Relaxed structures from a DFT study of these cases:
- MoO2Cl2 adsorbed on a full inhibitor layer of CF3COOH (bound by CF3COOH + NH2* → C2O2F3* + NH3; 3.4 per nm²) on amorphous Si3N4 with 4.3 NH2 and 4.3 NH per nm²
- the reaction N-H* + MoO2Cl2 → N-MoO2Cl* + HCl at a full inhibitor layer of CF3COOH (bound by CF3COOH + NH2* → C2O2F3* + NH3; 3.4 per nm²) on amorphous Si3N4 with 4.3 NH2 and 4.3 NH per nm²
- the reaction [C2F3O2]* + MoO2Cl2 → Cl* + [C2F3O2]MoO2Cl at a full inhibitor layer of CF3COOH (bound by CF3COOH + NH2* → C2O2F3* + NH3; 3.4 per nm²) on amorphous Si3N4 with 4.3 NH2 and 4.3 NH per nm²
- MoO2Cl2 adsorbed on a full inhibitor layer of CF3COOH (bound by CF3COOH + NH2* → C2O2F3* + NH3; 3.4 per nm²), less one molecule per cell, on amorphous Si3N4 with 4.3 NH2 and 4.3 NH per nm²
- the reaction N-H* + MoO2Cl2 → N-MoO2Cl* + HCl at a full inhibitor layer of CF3COOH (bound by CF3COOH + NH2* → C2O2F3* + NH3; 3.4 per nm²), less one molecule per cell, on amorphous Si3N4 with 4.3 NH2 and 4.3 NH per nm²
- the reaction [C2F3O2]* + MoO2Cl2 → Cl* + [C2F3O2]MoO2Cl at a full inhibitor layer of CF3COOH (bound by CF3COOH + NH2* → C2O2F3* + NH3; 3.4 per nm²), less one molecule per cell, on amorphous Si3N4 with 4.3 NH2 and 4.3 NH per nm²

They can include metastable forms and reference structures, such as a clean host or a free molecule. Learned potentials proposed many of the starting structures, and made any amorphous part.

A slab (C8F12H20N42O8Si31), relaxed in r2SCAN+rVV10 with the first 39 atoms held:
121
Lattice="10.7284 0 0 0.5929 10.8538 0 0 0 25" pbc="T T F"
H 2.188 4.547 6
H 5.754 2.33 6.18
H 10.494 4.261 6.169
H 3.997 7.335 6.398
H 6.981 8.052 6.418
H 3.483 2.948 6.589
H 6.258 10.457 6.727
H 5.228 4.859 6.786
Si 1.007 4.577 6.898
H 1.956 8.568 7.009
H 10.335 1.802 7.179
N 3.734 6.919 7.282
Si 5.192 1.868 7.478
N 3.711 2.662 7.536
N 8.811 6.255 7.483
H 2.967 10.382 7.474
N 5.474 0.144 7.553
H 8.732 0.884 7.606
H 11.187 8.916 7.608
N 0.959 6.191 7.706
Si 7.428 7.49 7.714
N 8.138 0.096 7.828
Si 4.791 5.75 7.882
Si 2.231 7.385 7.867
N 10.335 8.554 8.019
N 1.193 3.546 8.275
Si 10.277 6.88 8.401
N 3.258 10.443 8.433
Si 10.619 2.415 8.501
N 6.178 6.616 8.522
Si 6.697 0.455 8.707
N 6.376 2.136 8.839
Si 2.889 3.427 8.774
Si 9.291 9.658 8.783
Si 8.696 4.95 8.914
N 7.897 8.588 8.904
N 9.094 3.269 8.985
N 3.942 4.813 9.137
N 2.371 7.853 9.543
Si 2.261 0.797 9.613
N 0.54 1.139 9.562
Si 3.479 9.263 9.639
Si 7.495 3.032 9.833
N 9.802 5.959 9.786
N 7.27 4.739 9.884
N 3.087 2.263 9.99
N 4.976 8.647 10.039
Si 6.637 8.917 10.037
Si 6.418 6.197 10.213
N 7.105 10.53 10.346
N 9.643 10.516 10.316
Si 3.932 5.093 10.828
N 3.412 10.566 10.809
Si 10.525 0.256 10.897
Si 1.954 7.079 11.11
N 7.046 7.583 11.074
N 5.006 6.295 11.235
N 2.299 5.345 11.274
N 7.767 2.455 11.455
Si 10.027 5.751 11.451
Si 8.428 10.325 11.516
Si 3.668 2.452 11.607
N 4.658 3.796 11.634
Si 4.686 7.942 11.647
N 0.958 9.674 11.617
N 10.52 4.113 11.816
N 11.098 7.056 11.755
N 4.743 1.257 12.185
N 3.022 7.995 12.154
N 10.481 1.358 12.263
Si 9.42 2.772 12.312
Si 1.441 4.224 12.293
Si 4.368 10.703 12.26
N 8.946 8.85 12.375
Si 6.443 1.722 12.469
N 2.21 2.694 12.537
N 8.701 5.997 12.496
Si 7.934 7.484 12.49
Si 10.63 8.571 12.452
H 4.896 4.112 12.572
N 5.266 9.276 12.625
N 7.389 0.384 12.899
Si 2.122 9.36 12.868
Si 1.278 1.382 13.175
H 8.577 5.314 13.241
N 2.931 10.838 13.313
H 5.436 9.134 13.614
H 7.82 10.688 13.732
O 6.274 2.773 13.795
N 9.041 3.286 13.897
O 1.37 4.87 13.883
O 6.96 7.528 13.873
N 0.842 8.818 13.884
O 3.6 5.128 14.138
H 9.819 3.701 14.396
H 8.552 2.676 14.534
C 2.476 5.142 14.559
O 0.751 1.714 14.737
H 0.896 8.209 14.686
C 5.911 2.292 14.982
C 7.424 7.352 15.111
O 5.58 1.165 15.225
O 8.531 7.027 15.424
C 1.536 2.084 15.743
O 2.665 2.477 15.671
F 6.034 4.598 15.651
F 5.121 7.307 15.758
C 2.169 5.561 16.015
F 1.971 6.898 16.048
C 6.117 3.342 16.099
C 6.331 7.741 16.13
F 6.283 9.09 16.169
F 1.061 4.977 16.482
F 7.369 3.161 16.579
F 3.181 5.275 16.815
F 10.301 2.54 17.001
C 0.771 1.941 17.077
F 5.261 3.172 17.089
F 0.57 0.641 17.336
F 6.606 7.285 17.338
F 1.455 2.476 18.076

A slab (C8Cl2F12H20MoN42O10Si31), relaxed in r2SCAN+rVV10 with the first 39 atoms held:
126
Lattice="10.7284 0 0 0.5929 10.8538 0 0 0 25" pbc="T T F"
H 2.188 4.547 6
H 5.754 2.33 6.18
H 10.494 4.261 6.169
H 3.997 7.335 6.398
H 6.981 8.052 6.418
H 3.483 2.948 6.589
H 6.258 10.457 6.727
H 5.228 4.859 6.786
Si 1.007 4.577 6.898
H 1.956 8.568 7.009
H 10.335 1.802 7.179
N 3.734 6.919 7.282
Si 5.192 1.868 7.478
N 3.711 2.662 7.536
N 8.811 6.255 7.483
H 2.967 10.382 7.474
N 5.474 0.144 7.553
H 8.732 0.884 7.606
H 11.187 8.916 7.608
N 0.959 6.191 7.706
Si 7.428 7.49 7.714
N 8.138 0.096 7.828
Si 4.791 5.75 7.882
Si 2.231 7.385 7.867
N 10.335 8.554 8.019
N 1.193 3.546 8.275
Si 10.277 6.88 8.401
N 3.258 10.443 8.433
Si 10.619 2.415 8.501
N 6.178 6.616 8.522
Si 6.697 0.455 8.707
N 6.376 2.136 8.839
Si 2.889 3.427 8.774
Si 9.291 9.658 8.783
Si 8.696 4.95 8.914
N 7.897 8.588 8.904
N 9.094 3.269 8.985
N 3.942 4.813 9.137
N 2.371 7.853 9.543
N 0.548 1.134 9.546
Si 2.268 0.799 9.606
Si 3.482 9.262 9.637
Si 7.491 3.042 9.827
N 9.802 5.953 9.797
N 7.267 4.744 9.878
N 3.086 2.265 9.991
N 4.979 8.647 10.036
Si 6.639 8.919 10.04
Si 6.413 6.201 10.216
N 7.109 10.534 10.344
N 9.647 10.531 10.307
Si 3.914 5.101 10.823
N 3.425 10.571 10.8
Si 10.544 0.236 10.876
Si 1.946 7.085 11.114
N 7.04 7.584 11.079
N 4.996 6.295 11.228
N 2.279 5.342 11.272
N 7.773 2.498 11.47
Si 10.007 5.765 11.474
Si 8.434 10.339 11.515
Si 3.664 2.459 11.607
N 4.643 3.808 11.629
Si 4.692 7.941 11.648
N 0.975 9.657 11.599
N 11.094 7.06 11.77
N 10.483 4.118 11.887
N 4.755 1.265 12.177
N 10.511 1.347 12.23
N 3.026 7.992 12.155
Si 4.387 10.697 12.244
Si 9.425 2.732 12.281
Si 1.435 4.23 12.322
N 8.949 8.87 12.347
Si 6.452 1.728 12.481
N 2.212 2.699 12.547
N 8.683 6.023 12.517
Si 7.92 7.522 12.508
Si 10.626 8.584 12.457
H 4.843 4.144 12.569
N 5.279 9.277 12.616
N 7.41 0.406 12.893
Si 2.133 9.358 12.869
Si 1.298 1.365 13.164
N 2.959 10.833 13.296
H 8.661 5.513 13.4
H 5.465 9.14 13.605
H 7.896 10.767 13.787
O 1.357 4.919 13.881
O 6.957 7.556 13.882
N 0.838 8.859 13.881
N 9.14 2.815 14.031
O 3.582 5.221 14.108
Cl 6.036 2.911 14.201
H 9.129 1.836 14.331
H 10.017 3.185 14.405
C 2.454 5.336 14.501
O 0.803 1.618 14.738
H 0.824 8.359 14.755
O 8.036 5.054 15.14
C 7.48 7.637 15.116
O 8.633 7.802 15.377
O 7.344 10.505 15.533
C 1.648 1.739 15.783
C 2.149 6.061 15.833
F 2.813 7.227 15.849
O 2.555 2.508 15.857
O 7.946 1.473 16.011
Mo 7.98 3.564 15.955
F 0.846 6.331 15.978
F 5.707 6.327 15.995
F 5.432 8.469 15.975
C 6.343 7.493 16.155
C 7.101 0.539 16.288
F 2.506 10.4 16.558
C 1.315 0.707 16.886
F 2.553 5.327 16.863
F 10.731 0.482 16.981
O 6.677 3.735 16.989
Cl 9.87 3.656 17.202
F 6.818 7.559 17.385
F 5.255 1.161 17.608
C 6.466 0.588 17.703
F 1.775 1.109 18.059
F 6.902 10.213 18.193
F 7.205 1.294 18.562

A molecule (C2ClF3MoO4), relaxed in r2SCAN+rVV10:
11
C2ClF3MoO4
O 0.456 0.087 -0.027
C -0.829 -0.044 0.324
O -1.699 -0.481 -0.364
C -1.039 0.461 1.77
F -0.267 -0.233 2.617
F -0.703 1.754 1.858
F -2.305 0.322 2.134
Mo 1.284 -0.384 -1.702
O 0.575 0.466 -2.957
O 1.043 -2.008 -2.028
Cl 3.484 0.06 -1.624

A molecule (C2ClF3MoO4), relaxed in r2SCAN+rVV10:
11
C2ClF3MoO4
O 0.952 0.315 0.283
C -0.286 0.139 0.449
O -0.965 -0.368 -0.478
C -0.936 0.533 1.787
F -0.447 -0.247 2.755
F -0.643 1.803 2.07
F -2.253 0.389 1.737
Mo 0.811 -0.532 -1.726
O 0.123 0.29 -3.012
O 0.615 -2.173 -1.993
Cl 3.03 -0.148 -1.872

A slab (C6Cl2F9H22MoN43O8Si31), relaxed in r2SCAN+rVV10 with the first 39 atoms held:
122
Lattice="10.7284 0 0 0.5929 10.8538 0 0 0 25" pbc="T T F"
H 2.188 4.547 6
H 5.754 2.33 6.18
H 10.494 4.261 6.169
H 3.997 7.335 6.398
H 6.981 8.052 6.418
H 3.483 2.948 6.589
H 6.258 10.457 6.727
H 5.228 4.859 6.786
Si 1.007 4.577 6.898
H 1.956 8.568 7.009
H 10.335 1.802 7.179
N 3.734 6.919 7.282
Si 5.192 1.868 7.478
N 3.711 2.662 7.536
N 8.811 6.255 7.483
H 2.967 10.382 7.474
N 5.474 0.144 7.553
H 8.732 0.884 7.606
H 11.187 8.916 7.608
N 0.959 6.191 7.706
Si 7.428 7.49 7.714
N 8.138 0.096 7.828
Si 4.791 5.75 7.882
Si 2.231 7.385 7.867
N 10.335 8.554 8.019
N 1.193 3.546 8.275
Si 10.277 6.88 8.401
N 3.258 10.443 8.433
Si 10.619 2.415 8.501
N 6.178 6.616 8.522
Si 6.697 0.455 8.707
N 6.376 2.136 8.839
Si 2.889 3.427 8.774
Si 9.291 9.658 8.783
Si 8.696 4.95 8.914
N 7.897 8.588 8.904
N 9.094 3.269 8.985
N 3.942 4.813 9.137
N 2.371 7.853 9.543
Si 2.271 0.799 9.616
N 0.549 1.143 9.561
Si 3.481 9.266 9.639
Si 7.492 3.03 9.849
N 9.802 5.957 9.79
N 7.273 4.742 9.893
N 3.094 2.268 9.994
N 4.976 8.639 10.026
Si 6.634 8.919 10.034
Si 6.415 6.198 10.212
N 7.105 10.529 10.339
N 9.65 10.526 10.303
Si 3.924 5.099 10.823
N 3.429 10.57 10.811
Si 10.533 0.255 10.889
Si 1.952 7.081 11.104
N 7.043 7.58 11.074
N 5.002 6.296 11.237
N 2.292 5.343 11.272
N 7.766 2.474 11.479
Si 10.026 5.754 11.459
Si 8.43 10.335 11.496
Si 3.678 2.453 11.61
N 4.654 3.81 11.639
Si 4.685 7.948 11.638
N 0.967 9.668 11.599
N 10.502 4.112 11.833
N 11.101 7.057 11.752
N 4.75 1.266 12.201
N 3.022 7.993 12.151
N 10.491 1.351 12.26
Si 9.417 2.752 12.315
Si 1.434 4.218 12.288
N 8.956 8.855 12.341
Si 4.382 10.707 12.275
Si 10.634 8.576 12.434
N 2.215 2.698 12.54
N 8.737 6.037 12.546
Si 7.938 7.51 12.487
Si 6.449 1.728 12.566
H 4.895 4.168 12.558
N 5.271 9.272 12.61
N 7.417 0.374 12.879
Si 2.127 9.363 12.858
Si 1.285 1.378 13.172
H 8.429 5.302 13.173
N 2.928 10.835 13.307
H 5.53 9.188 13.586
H 8.005 10.714 13.749
N 9.014 3.161 13.935
O 1.356 4.903 13.864
O 7.072 7.66 13.937
N 0.84 8.828 13.871
N 6.196 2.617 14.077
H 5.279 3.048 14.165
O 3.569 5.236 14.187
H 6.891 3.339 14.267
H 9.713 3.726 14.402
C 2.417 5.311 14.528
O 6.623 5.522 14.516
H 8.79 2.385 14.555
O 0.771 1.754 14.73
C 6.608 6.702 14.727
H 0.878 8.264 14.705
O 5.205 0.244 15.001
O 2.806 2.162 15.629
O 7.758 0.983 15.744
C 1.618 2.04 15.714
F 5.165 8.305 15.702
C 2.044 5.943 15.891
Mo 6.111 1.243 16.036
F 0.728 6.161 16.012
F 2.667 7.121 16.023
C 6.04 7.333 16.018
F 7.039 7.886 16.716
F 5.43 6.436 16.77
Cl 5.549 3.313 16.874
F 10.726 3.303 16.865
F 2.435 5.141 16.88
C 0.831 2.253 17.025
F 0.093 1.181 17.318
Cl 5.774 0.219 18.035
F 1.646 2.51 18.035

A slab (C6Cl2F9H22MoN43O8Si31), relaxed in r2SCAN+rVV10 with the first 39 atoms held:
122
Lattice="10.7284 0 0 0.5929 10.8538 0 0 0 25" pbc="T T F"
H 2.188 4.547 6
H 5.754 2.33 6.18
H 10.494 4.261 6.169
H 3.997 7.335 6.398
H 6.981 8.052 6.418
H 3.483 2.948 6.589
H 6.258 10.457 6.727
H 5.228 4.859 6.786
Si 1.007 4.577 6.898
H 1.956 8.568 7.009
H 10.335 1.802 7.179
N 3.734 6.919 7.282
Si 5.192 1.868 7.478
N 3.711 2.662 7.536
N 8.811 6.255 7.483
H 2.967 10.382 7.474
N 5.474 0.144 7.553
H 8.732 0.884 7.606
H 11.187 8.916 7.608
N 0.959 6.191 7.706
Si 7.428 7.49 7.714
N 8.138 0.096 7.828
Si 4.791 5.75 7.882
Si 2.231 7.385 7.867
N 10.335 8.554 8.019
N 1.193 3.546 8.275
Si 10.277 6.88 8.401
N 3.258 10.443 8.433
Si 10.619 2.415 8.501
N 6.178 6.616 8.522
Si 6.697 0.455 8.707
N 6.376 2.136 8.839
Si 2.889 3.427 8.774
Si 9.291 9.658 8.783
Si 8.696 4.95 8.914
N 7.897 8.588 8.904
N 9.094 3.269 8.985
N 3.942 4.813 9.137
N 2.371 7.853 9.543
Si 2.267 0.796 9.615
N 0.547 1.143 9.564
Si 3.482 9.266 9.641
Si 7.493 3.032 9.845
N 9.804 5.956 9.79
N 7.269 4.741 9.882
N 3.093 2.263 9.988
N 4.976 8.642 10.038
Si 6.635 8.917 10.036
Si 6.416 6.197 10.213
N 7.104 10.53 10.34
N 9.648 10.527 10.305
Si 3.924 5.101 10.819
N 3.429 10.571 10.812
Si 10.531 0.255 10.894
Si 1.948 7.086 11.109
N 7.045 7.58 11.074
N 5.002 6.295 11.237
N 2.293 5.348 11.271
N 7.77 2.481 11.477
Si 10.025 5.755 11.458
Si 8.428 10.336 11.499
Si 3.677 2.45 11.601
N 4.656 3.805 11.622
Si 4.683 7.945 11.649
N 0.963 9.667 11.605
N 11.095 7.059 11.762
N 10.511 4.122 11.857
N 4.751 1.267 12.198
N 3.018 7.992 12.158
N 10.491 1.355 12.265
Si 9.418 2.758 12.319
Si 1.446 4.225 12.297
N 8.948 8.86 12.349
Si 4.382 10.706 12.278
N 2.218 2.699 12.533
H 4.862 4.163 12.549
N 8.692 6.006 12.501
Si 7.934 7.505 12.488
Si 10.626 8.58 12.45
Si 6.447 1.737 12.551
N 5.269 9.269 12.626
N 7.418 0.387 12.879
Si 2.123 9.364 12.867
Si 1.289 1.382 13.172
H 8.609 5.373 13.287
N 2.929 10.837 13.31
H 5.457 9.15 13.616
H 8.002 10.732 13.75
N 9.015 3.167 13.947
O 1.42 4.925 13.871
O 6.992 7.529 13.9
N 0.836 8.84 13.88
N 6.207 2.66 14.049
H 5.302 3.112 14.14
O 3.658 5.107 14.134
H 6.94 3.349 14.227
H 9.752 3.681 14.417
C 2.523 5.285 14.496
H 8.785 2.38 14.552
O 0.785 1.778 14.73
H 0.836 8.294 14.727
O 5.202 0.315 15.004
C 7.581 7.571 15.096
O 8.761 7.581 15.304
O 2.825 2.193 15.615
O 7.751 1.036 15.749
C 1.636 2.087 15.703
C 2.243 6.006 15.836
F 2.957 7.138 15.886
Mo 6.107 1.325 16.028
F 0.953 6.322 15.99
F 5.588 8.522 15.965
F 5.894 6.392 16.237
C 6.513 7.579 16.212
Cl 5.583 3.431 16.816
F 10.787 3.437 16.809
F 2.614 5.223 16.849
C 0.853 2.362 17.006
F 0.076 1.326 17.325
F 7.06 7.81 17.392
Cl 5.743 0.359 18.047
F 1.673 2.62 18.011

A slab (C6Cl2F9H22MoN43O8Si31), relaxed in r2SCAN+rVV10 with the first 39 atoms held:
122
Lattice="10.7284 0 0 0.5929 10.8538 0 0 0 25" pbc="T T F"
H 2.188 4.547 6
H 5.754 2.33 6.18
H 10.494 4.261 6.169
H 3.997 7.335 6.398
H 6.981 8.052 6.418
H 3.483 2.948 6.589
H 6.258 10.457 6.727
H 5.228 4.859 6.786
Si 1.007 4.577 6.898
H 1.956 8.568 7.009
H 10.335 1.802 7.179
N 3.734 6.919 7.282
Si 5.192 1.868 7.478
N 3.711 2.662 7.536
N 8.811 6.255 7.483
H 2.967 10.382 7.474
N 5.474 0.144 7.553
H 8.732 0.884 7.606
H 11.187 8.916 7.608
N 0.959 6.191 7.706
Si 7.428 7.49 7.714
N 8.138 0.096 7.828
Si 4.791 5.75 7.882
Si 2.231 7.385 7.867
N 10.335 8.554 8.019
N 1.193 3.546 8.275
Si 10.277 6.88 8.401
N 3.258 10.443 8.433
Si 10.619 2.415 8.501
N 6.178 6.616 8.522
Si 6.697 0.455 8.707
N 6.376 2.136 8.839
Si 2.889 3.427 8.774
Si 9.291 9.658 8.783
Si 8.696 4.95 8.914
N 7.897 8.588 8.904
N 9.094 3.269 8.985
N 3.942 4.813 9.137
N 2.371 7.853 9.543
Si 2.27 0.799 9.615
N 0.549 1.142 9.558
Si 3.481 9.266 9.638
Si 7.492 3.03 9.85
N 9.802 5.957 9.79
N 7.273 4.742 9.892
N 3.092 2.268 9.994
N 4.976 8.638 10.025
Si 6.634 8.919 10.033
Si 6.416 6.198 10.211
N 7.104 10.53 10.338
N 9.648 10.524 10.303
Si 3.925 5.098 10.824
N 3.429 10.57 10.809
Si 10.531 0.256 10.886
Si 1.955 7.081 11.107
N 7.045 7.581 11.072
N 5.005 6.295 11.24
N 2.295 5.344 11.278
N 7.766 2.478 11.481
Si 10.027 5.755 11.46
Si 8.429 10.332 11.497
Si 3.675 2.452 11.612
N 4.653 3.808 11.639
Si 4.686 7.949 11.638
N 0.967 9.671 11.6
N 10.506 4.117 11.841
N 11.102 7.057 11.753
N 4.75 1.268 12.203
N 3.024 7.994 12.151
N 10.489 1.353 12.253
Si 9.418 2.753 12.316
Si 1.437 4.222 12.298
N 8.957 8.853 12.346
Si 4.381 10.709 12.272
Si 10.637 8.577 12.435
N 2.213 2.697 12.542
N 8.736 6.037 12.544
Si 7.937 7.509 12.486
Si 6.449 1.728 12.568
H 4.89 4.162 12.561
N 5.273 9.277 12.605
N 7.412 0.369 12.876
Si 2.128 9.364 12.857
Si 1.28 1.377 13.171
H 8.432 5.307 13.18
N 2.93 10.838 13.306
H 5.538 9.194 13.579
H 8.031 10.728 13.756
N 9.024 3.15 13.94
O 1.374 4.872 13.888
O 7.045 7.645 13.921
N 0.845 8.824 13.872
N 6.204 2.607 14.085
H 5.289 3.041 14.181
O 3.597 5.094 14.247
H 6.904 3.324 14.277
H 9.718 3.725 14.403
H 8.811 2.372 14.56
C 2.451 5.113 14.612
O 6.719 5.505 14.577
O 0.742 1.696 14.733
C 6.609 6.688 14.729
H 0.912 8.216 14.672
O 5.168 0.249 15.054
F 4.726 7.872 15.503
O 7.766 0.932 15.716
O 2.687 2.324 15.696
C 1.54 1.98 15.753
C 5.884 7.325 15.936
Mo 6.134 1.229 16.055
C 2.062 5.496 16.059
F 1.756 6.813 16.094
F 0.977 4.823 16.47
F 6.626 8.298 16.47
Cl 5.599 3.305 16.883
F 3.05 5.277 16.902
F 5.611 6.43 16.865
F 10.311 2.401 17.037
C 0.777 1.796 17.085
F 0.575 0.489 17.298
Cl 5.848 0.248 18.081
F 1.47 2.294 18.099

A slab (C6Cl2F9H22MoN43O8Si31), relaxed in r2SCAN+rVV10 with the first 39 atoms held:
122
Lattice="10.7284 0 0 0.5929 10.8538 0 0 0 25" pbc="T T F"
H 2.188 4.547 6
H 5.754 2.33 6.18
H 10.494 4.261 6.169
H 3.997 7.335 6.398
H 6.981 8.052 6.418
H 3.483 2.948 6.589
H 6.258 10.457 6.727
H 5.228 4.859 6.786
Si 1.007 4.577 6.898
H 1.956 8.568 7.009
H 10.335 1.802 7.179
N 3.734 6.919 7.282
Si 5.192 1.868 7.478
N 3.711 2.662 7.536
N 8.811 6.255 7.483
H 2.967 10.382 7.474
N 5.474 0.144 7.553
H 8.732 0.884 7.606
H 11.187 8.916 7.608
N 0.959 6.191 7.706
Si 7.428 7.49 7.714
N 8.138 0.096 7.828
Si 4.791 5.75 7.882
Si 2.231 7.385 7.867
N 10.335 8.554 8.019
N 1.193 3.546 8.275
Si 10.277 6.88 8.401
N 3.258 10.443 8.433
Si 10.619 2.415 8.501
N 6.178 6.616 8.522
Si 6.697 0.455 8.707
N 6.376 2.136 8.839
Si 2.889 3.427 8.774
Si 9.291 9.658 8.783
Si 8.696 4.95 8.914
N 7.897 8.588 8.904
N 9.094 3.269 8.985
N 3.942 4.813 9.137
N 2.371 7.853 9.543
Si 2.278 0.804 9.611
N 0.56 1.164 9.577
Si 3.473 9.264 9.639
Si 7.483 3.036 9.85
N 9.811 5.95 9.788
N 7.277 4.75 9.903
N 3.11 2.266 9.99
N 4.973 8.652 10.023
Si 6.627 8.924 10.03
Si 6.404 6.203 10.217
N 7.112 10.533 10.33
N 9.662 10.564 10.279
Si 3.92 5.081 10.828
N 3.423 10.572 10.804
Si 10.54 0.268 10.893
Si 1.967 7.07 11.103
N 6.99 7.602 11.109
N 4.981 6.293 11.211
N 2.281 5.326 11.266
N 7.747 2.493 11.497
Si 10.027 5.77 11.463
Si 8.451 10.327 11.46
Si 3.684 2.452 11.613
Si 4.704 7.941 11.636
N 0.984 9.681 11.584
N 4.661 3.802 11.651
N 0.39 7.056 11.751
N 10.467 4.112 11.869
N 3.031 7.993 12.141
N 4.749 1.25 12.199
N 8.998 8.856 12.247
N 10.47 1.357 12.29
Si 9.383 2.747 12.304
Si 1.42 4.217 12.3
Si 4.371 10.701 12.254
Si 10.658 8.581 12.42
N 2.204 2.695 12.518
N 8.756 6.091 12.544
Si 7.951 7.561 12.489
Si 6.453 1.689 12.584
H 4.917 4.15 12.574
N 5.254 9.278 12.62
N 7.423 0.328 12.85
Si 2.137 9.363 12.85
H 8.254 5.339 12.991
Si 1.29 1.385 13.175
N 2.933 10.839 13.304
H 5.46 9.132 13.6
H 8.12 10.719 13.742
O 1.336 4.884 13.876
O 6.49 5.218 13.885
O 7.104 7.788 13.928
N 0.846 8.85 13.858
N 8.904 3.068 13.992
O 3.548 5.272 14.115
N 6.2 2.387 14.156
H 5.225 2.264 14.437
H 9.609 3.66 14.431
H 8.942 2.195 14.529
C 2.415 5.311 14.512
H 0.822 8.311 14.709
O 0.839 1.771 14.753
Mo 6.85 4.052 15.061
C 7.718 7.999 15.092
H 6.931 1.357 15.289
O 8.897 8.055 15.282
O 2.957 2.099 15.491
C 1.785 1.945 15.685
F 5.825 9.202 15.843
C 2.073 5.866 15.913
F 0.86 6.437 15.946
Cl 7.722 0.698 16.17
O 5.606 4.08 16.185
C 6.652 8.186 16.195
F 2.973 6.771 16.282
F 5.903 7.085 16.312
Cl 8.577 4.852 16.365
F 2.081 4.859 16.796
C 1.159 1.88 17.093
F 10.827 2.694 17.176
F 0.744 0.625 17.323
F 7.197 8.467 17.36
F 2.04 2.218 18.02

A slab (C6ClF9H21MoN43O8Si31), relaxed in r2SCAN+rVV10 with the first 39 atoms held:
120
Lattice="10.7284 0 0 0.5929 10.8538 0 0 0 25" pbc="T T F"
H 2.188 4.547 6
H 5.754 2.33 6.18
H 10.494 4.261 6.169
H 3.997 7.335 6.398
H 6.981 8.052 6.418
H 3.483 2.948 6.589
H 6.258 10.457 6.727
H 5.228 4.859 6.786
Si 1.007 4.577 6.898
H 1.956 8.568 7.009
H 10.335 1.802 7.179
N 3.734 6.919 7.282
Si 5.192 1.868 7.478
N 3.711 2.662 7.536
N 8.811 6.255 7.483
H 2.967 10.382 7.474
N 5.474 0.144 7.553
H 8.732 0.884 7.606
H 11.187 8.916 7.608
N 0.959 6.191 7.706
Si 7.428 7.49 7.714
N 8.138 0.096 7.828
Si 4.791 5.75 7.882
Si 2.231 7.385 7.867
N 10.335 8.554 8.019
N 1.193 3.546 8.275
Si 10.277 6.88 8.401
N 3.258 10.443 8.433
Si 10.619 2.415 8.501
N 6.178 6.616 8.522
Si 6.697 0.455 8.707
N 6.376 2.136 8.839
Si 2.889 3.427 8.774
Si 9.291 9.658 8.783
Si 8.696 4.95 8.914
N 7.897 8.588 8.904
N 9.094 3.269 8.985
N 3.942 4.813 9.137
N 2.371 7.853 9.543
Si 2.272 0.799 9.609
N 0.552 1.149 9.565
Si 3.48 9.262 9.636
Si 7.494 3.032 9.842
N 9.802 5.954 9.797
N 7.269 4.74 9.883
N 3.103 2.259 9.981
N 4.977 8.644 10.032
Si 6.636 8.918 10.035
Si 6.413 6.195 10.214
N 7.103 10.531 10.339
N 9.645 10.558 10.302
Si 3.919 5.095 10.825
N 3.427 10.568 10.802
Si 10.54 0.255 10.888
Si 1.946 7.078 11.11
N 7.036 7.583 11.075
N 4.998 6.292 11.232
N 2.282 5.339 11.27
N 7.783 2.483 11.478
Si 10.009 5.758 11.472
Si 8.426 10.362 11.498
Si 3.686 2.447 11.596
N 4.659 3.799 11.613
Si 4.686 7.939 11.639
N 0.971 9.662 11.58
N 11.095 7.056 11.769
N 10.481 4.117 11.894
N 3.023 7.99 12.15
N 4.757 1.258 12.199
Si 4.389 10.701 12.247
N 10.506 1.344 12.277
Si 9.412 2.732 12.311
Si 1.435 4.222 12.306
N 8.954 8.883 12.315
Si 10.628 8.588 12.437
N 2.215 2.697 12.509
H 4.95 4.105 12.538
N 8.681 6.026 12.512
Si 7.938 7.531 12.481
Si 6.459 1.781 12.576
N 5.272 9.266 12.619
Si 2.128 9.363 12.846
N 7.412 0.405 12.899
Si 1.315 1.379 13.168
N 2.95 10.826 13.294
H 8.641 5.524 13.396
H 5.428 9.113 13.609
H 7.919 10.701 13.738
O 1.382 4.872 13.89
O 7.043 7.628 13.911
N 0.838 8.863 13.864
N 6.117 2.747 13.965
N 9.001 2.893 14.017
O 3.602 5.225 14.145
H 5.139 2.628 14.237
H 9.15 1.989 14.46
H 9.652 3.524 14.48
C 2.473 5.226 14.553
H 0.838 8.31 14.707
O 0.936 1.724 14.783
O 7.778 5.133 15.131
C 7.679 7.793 15.071
O 8.863 7.873 15.231
O 3.091 2.113 15.367
Mo 7.007 3.643 15.46
C 1.956 1.847 15.642
F 6.003 9.173 15.944
C 2.107 5.643 15.996
F 1.107 6.543 15.993
F 5.734 7.036 16.221
C 6.648 7.999 16.197
O 5.629 4.024 16.338
F 3.145 6.164 16.623
F 1.676 4.568 16.677
Cl 8.119 2.294 16.924
C 1.511 1.53 17.085
F 1.255 0.213 17.17
F 0.402 2.193 17.416
F 7.228 8.09 17.379
F 2.47 1.835 17.946
